Relaxed structures: C2/m AlWO4(20-1) on F-43m InP(110)

2 cells of AlWO4(20-1) on 3 of InP(110), with [010] along [001]; the film is strained by +3.1% and −0.9% in the plane and −0.9% along its normal. The learned potential PET-MAD placed the film on the substrate, for up to three pairs of terminations. DFT then relaxed up to 6 Å on each side of the interface, with the rest of the substrate held and the rest of the film rigid, and the same atoms of each slab alone.

The interface (28 Al, 33 In, 112 O, 33 P and 28 W atoms), relaxed in r2SCAN+rVV10:
234
Lattice="0 5.886 0 -12.4861 0 0 0 0 60.48" pbc="T T F"
P -10.407 4.235 7.712
P -6.245 4.235 7.712
P -2.083 4.235 7.712
In -8.327 5.468 8.373
In -4.165 5.468 8.373
In -0.003 5.468 8.373
In -10.403 2.93 9.932
In -6.24 2.93 9.932
In -2.079 2.93 9.932
P -12.484 1.466 10.032
P -8.322 1.466 10.032
P -4.16 1.466 10.032
P -10.404 4.383 12.066
P -6.242 4.383 12.066
P -2.08 4.383 12.066
In -12.484 5.865 12.126
In -8.322 5.865 12.126
In -4.16 5.865 12.126
P -8.324 1.472 14.172
P -4.162 1.472 14.172
P 0 1.472 14.172
In -10.405 2.943 14.172
In -6.243 2.943 14.172
In -2.081 2.943 14.172
In -8.324 0 16.253
In -4.162 0 16.253
In 0 0 16.253
P -10.405 4.415 16.253
P -6.243 4.415 16.253
P -2.081 4.415 16.253
P -8.324 1.472 18.334
P -4.162 1.472 18.334
P 0 1.472 18.334
In -10.405 2.943 18.334
In -6.243 2.943 18.334
In -2.081 2.943 18.334
In -8.324 0 20.415
In -4.162 0 20.415
In 0 0 20.415
P -10.405 4.415 20.415
P -6.243 4.415 20.415
P -2.081 4.415 20.415
P -8.324 1.472 22.496
P -4.162 1.472 22.496
P 0 1.472 22.496
In -10.405 2.943 22.496
In -6.243 2.943 22.496
In -2.081 2.943 22.496
In -12.434 5.835 24.536
In -4.185 5.826 24.516
In -8.335 0.06 24.617
P -10.363 4.389 24.61
P -6.28 4.407 24.57
P -2.067 4.406 24.617
P -12.395 1.474 26.572
P -4.177 1.452 26.559
In -2.043 2.744 26.573
P -8.345 1.55 26.708
In -6.228 2.988 26.703
In -10.417 3.077 26.828
In -4.056 5.585 28.335
In -8.277 5.717 28.593
In -0.09 5.883 28.582
P -1.97 4.206 28.674
P -6.109 4.329 28.818
P -10.535 4.442 28.978
O -1.764 0.836 30.048
O -8.168 3.74 30.334
O -1.855 3.797 30.271
O -8.075 0.784 30.54
O -3.811 5.296 31.448
O -12.362 2.258 31.506
O -3.799 2.267 31.485
O -12.364 5.322 31.515
W -1.827 2.07 31.626
Al -11.228 3.782 31.637
O -10 2.288 31.704
O -6.16 2.318 31.657
W -8.082 2.42 31.745
O -6.172 5.212 31.731
W -1.836 5.499 31.665
Al -4.995 0.837 31.772
W -8.081 5.063 31.812
O -9.983 5.257 31.79
Al -4.896 3.767 31.88
Al -11.173 0.844 31.97
O -1.875 3.788 32.934
O -8.083 0.819 33.049
O -1.834 0.853 33.199
O -8.06 3.711 33.247
O -11.262 3.768 33.516
O -4.959 0.83 33.55
O -4.925 3.766 33.715
O -11.223 0.833 33.757
Al -1.887 3.774 34.803
Al -8.129 0.822 34.888
W -4.961 2.162 35.019
O -9.331 2.316 34.995
O -6.847 2.269 35.013
O -3.079 2.278 34.988
O -0.62 2.33 34.992
W -11.22 2.445 35.009
W -11.219 5.097 35.01
O -9.328 5.208 34.985
O -0.618 5.219 34.987
O -6.852 5.255 34.997
O -3.08 5.27 34.979
W -4.963 5.375 35.016
Al -1.807 0.833 35.093
Al -8.055 3.758 35.123
O -11.237 0.831 36.269
O -4.994 3.773 36.269
O -4.933 0.822 36.475
O -11.176 3.765 36.475
O -8.122 0.829 36.77
O -1.879 3.772 36.77
O -1.833 0.823 36.974
O -8.076 3.766 36.974
Al -11.266 0.83 38.131
Al -5.022 3.773 38.131
W -8.097 2.157 38.247
O -12.455 2.335 38.236
O -6.205 2.262 38.24
O -3.745 2.341 38.248
W -1.852 2.431 38.242
W -1.854 5.1 38.247
O -12.448 5.205 38.24
O -9.988 5.284 38.248
O -6.212 5.278 38.236
W -8.095 5.374 38.242
O -9.977 2.264 38.253
O -3.734 5.207 38.253
Al -4.926 0.827 38.358
Al -11.169 3.77 38.358
O -1.876 0.831 39.514
O -8.119 3.773 39.514
O -8.058 0.822 39.719
O -1.815 3.765 39.719
O -11.247 0.829 40.015
O -5.004 3.772 40.015
O -4.958 0.823 40.219
O -11.201 3.766 40.219
Al -1.905 0.83 41.376
Al -8.148 3.773 41.376
W -11.222 2.157 41.491
O -9.33 2.262 41.485
O -6.87 2.341 41.493
O -3.094 2.335 41.48
O -0.616 2.264 41.498
W -4.977 2.431 41.486
W -4.979 5.1 41.491
O -6.859 5.207 41.498
O -3.087 5.205 41.485
O -9.336 5.278 41.48
O -0.627 5.284 41.493
W -11.22 5.374 41.486
Al -8.051 0.827 41.602
Al -1.808 3.77 41.602
O -5.001 0.831 42.758
O -11.244 3.773 42.758
O -11.183 0.822 42.964
O -4.94 3.765 42.964
O -1.886 0.829 43.259
O -8.129 3.772 43.259
O -8.083 0.823 43.463
O -1.84 3.766 43.463
Al -5.029 0.83 44.62
Al -11.273 3.773 44.62
W -1.861 2.157 44.736
O -12.455 2.262 44.729
O -9.995 2.341 44.737
O -6.218 2.335 44.725
O -3.741 2.264 44.742
W -8.102 2.431 44.731
W -8.104 5.1 44.736
O -9.984 5.207 44.742
O -6.212 5.205 44.729
O -12.462 5.278 44.725
O -3.752 5.284 44.737
W -1.859 5.374 44.731
Al -11.176 0.827 44.847
Al -4.933 3.77 44.847
O -8.126 0.831 46.003
O -1.883 3.773 46.003
O -1.822 0.822 46.208
O -8.065 3.765 46.208
O -5.011 0.829 46.504
O -11.254 3.772 46.504
O -11.208 0.823 46.708
O -4.965 3.766 46.708
Al -8.153 0.828 47.901
Al -1.91 3.771 47.901
W -4.984 2.156 47.956
O -9.335 2.329 48.021
O -6.878 2.252 48.034
O -3.091 2.269 48.021
O -0.635 2.345 48.03
W -11.228 2.439 47.952
W -11.227 5.099 47.956
O -9.334 5.212 48.021
O -0.635 5.195 48.034
O -6.878 5.288 48.03
O -3.092 5.272 48.021
W -4.985 5.382 47.952
Al -1.814 0.827 48.119
Al -8.057 3.77 48.119
O -11.253 0.827 49.24
O -5.01 3.77 49.24
O -4.956 0.825 49.427
O -11.199 3.768 49.427
O -8.143 0.827 49.911
O -1.9 3.77 49.911
O -1.849 0.83 50.02
O -8.092 3.773 50.02
Al -11.285 0.827 51.015
Al -5.042 3.77 51.015
Al -4.971 0.827 51.189
Al -11.214 3.77 51.189
W -8.126 2.19 51.372
O -12.412 2.316 51.389
O -10.073 2.259 51.392
O -6.172 2.278 51.38
O -3.833 2.336 51.395
W -1.885 2.389 51.359
W -1.883 5.133 51.372
O -12.415 5.221 51.38
O -3.83 5.202 51.392
O -10.076 5.279 51.395
W -8.128 5.332 51.359
O -6.169 5.259 51.389
O -1.913 0.822 52.454
O -8.156 3.765 52.454
O -8.059 0.824 52.721
O -1.816 3.767 52.721

The strained slab of C2/m AlWO4(20-1) alone (28 Al, 112 O and 28 W atoms), relaxed in r2SCAN+rVV10:
168
Lattice="0 5.886 0 -12.4861 0 0 0 0 35.84" pbc="T T F"
O -2.077 0.839 6.702
O -8.32 3.782 6.702
O -7.907 0.838 6.946
O -1.665 3.781 6.946
O -12.29 2.264 8.018
O -6.047 2.356 8.018
O -6.047 5.207 8.019
O -12.29 5.299 8.018
W -1.729 2.187 8.058
O -9.951 2.316 8.096
O -3.708 2.304 8.096
W -7.972 2.433 8.058
W -7.972 5.13 8.058
O -9.951 5.247 8.096
O -3.708 5.259 8.096
W -1.729 5.376 8.058
Al -4.88 0.838 8.213
Al -11.123 3.781 8.213
Al -11.054 0.838 8.404
Al -4.811 3.781 8.404
O -8.07 0.839 9.414
O -1.827 3.782 9.414
O -1.799 0.839 9.543
O -8.042 3.782 9.543
O -4.984 0.839 9.992
O -11.227 3.782 9.992
O -11.177 0.837 10.196
O -4.933 3.78 10.196
Al -8.114 0.839 11.27
Al -1.87 3.782 11.27
O -9.309 2.342 11.399
O -6.842 2.291 11.415
O -3.067 2.278 11.402
O -0.6 2.33 11.414
O -9.31 5.221 11.402
O -0.599 5.234 11.415
O -6.843 5.273 11.414
O -3.066 5.285 11.399
Al -1.798 0.838 11.489
W -4.955 2.171 11.459
W -11.198 2.446 11.456
Al -8.041 3.781 11.489
W -11.198 5.114 11.459
W -4.955 5.389 11.456
O -11.22 0.842 12.7
O -4.977 3.785 12.7
O -4.916 0.833 12.905
O -11.159 3.776 12.905
O -8.105 0.841 13.201
O -1.862 3.784 13.201
O -1.816 0.834 13.405
O -8.059 3.777 13.405
Al -11.249 0.842 14.562
Al -5.006 3.785 14.562
W -8.08 2.168 14.677
O -12.438 2.346 14.666
O -9.96 2.276 14.684
O -6.188 2.273 14.671
O -3.728 2.353 14.679
W -1.835 2.442 14.672
W -1.837 5.111 14.677
O -12.431 5.216 14.671
O -3.717 5.219 14.684
O -9.971 5.296 14.679
O -6.195 5.289 14.666
W -8.078 5.385 14.672
Al -4.909 0.838 14.788
Al -11.152 3.781 14.788
O -1.859 0.842 15.944
O -8.102 3.785 15.944
O -8.041 0.833 16.15
O -1.798 3.776 16.15
O -11.23 0.841 16.445
O -4.987 3.784 16.445
O -4.941 0.834 16.649
O -11.184 3.777 16.649
Al -1.888 0.842 17.806
Al -8.131 3.785 17.806
W -11.205 2.168 17.922
O -9.313 2.273 17.915
O -3.077 2.346 17.911
O -0.599 2.276 17.928
O -6.853 2.353 17.923
W -4.96 2.442 17.917
W -4.962 5.111 17.922
O -6.842 5.219 17.928
O -3.07 5.216 17.915
O -9.32 5.289 17.911
O -0.61 5.296 17.923
W -11.203 5.385 17.917
Al -8.034 0.838 18.033
Al -1.791 3.781 18.033
O -4.984 0.842 19.189
O -11.227 3.785 19.189
O -11.166 0.833 19.394
O -4.923 3.776 19.394
O -1.869 0.841 19.69
O -8.112 3.784 19.69
O -8.066 0.834 19.894
O -1.823 3.777 19.894
Al -5.013 0.842 21.051
Al -11.256 3.785 21.051
W -1.844 2.168 21.166
O -12.438 2.273 21.16
O -6.202 2.346 21.155
O -3.724 2.276 21.173
O -9.978 2.353 21.168
W -8.085 2.442 21.161
W -8.087 5.111 21.166
O -9.967 5.219 21.173
O -6.195 5.216 21.16
O -12.445 5.289 21.155
O -3.735 5.296 21.168
W -1.842 5.385 21.161
Al -11.159 0.838 21.277
Al -4.916 3.781 21.277
O -8.109 0.842 22.433
O -1.866 3.785 22.433
O -1.805 0.833 22.639
O -8.048 3.776 22.639
O -4.994 0.841 22.934
O -11.237 3.784 22.934
O -11.191 0.834 23.138
O -4.948 3.777 23.138
Al -8.136 0.84 24.332
Al -1.893 3.783 24.332
W -4.967 2.167 24.386
W -11.211 2.451 24.383
W -11.21 5.111 24.386
W -4.968 5.394 24.383
Al -1.797 0.838 24.55
O -9.318 2.341 24.452
O -6.861 2.264 24.465
O -3.074 2.28 24.452
O -0.618 2.356 24.461
Al -8.04 3.781 24.55
O -9.317 5.223 24.452
O -0.618 5.207 24.465
O -6.861 5.299 24.461
O -3.075 5.284 24.452
O -11.236 0.839 25.671
O -4.994 3.782 25.671
O -4.939 0.837 25.858
O -11.182 3.78 25.858
O -8.126 0.838 26.342
O -1.883 3.781 26.342
O -1.832 0.842 26.451
O -8.075 3.784 26.451
Al -11.268 0.838 27.446
Al -5.025 3.781 27.446
Al -4.954 0.838 27.619
Al -11.197 3.781 27.619
W -8.109 2.201 27.802
O -12.396 2.327 27.819
O -10.056 2.271 27.822
O -6.155 2.289 27.811
O -3.816 2.347 27.826
W -1.868 2.4 27.79
W -1.866 5.144 27.802
O -12.398 5.232 27.811
O -3.813 5.214 27.822
O -10.059 5.29 27.826
W -8.111 5.343 27.79
O -6.152 5.27 27.819
O -1.897 0.833 28.885
O -8.14 3.776 28.885
O -8.042 0.836 29.151
O -1.799 3.779 29.151
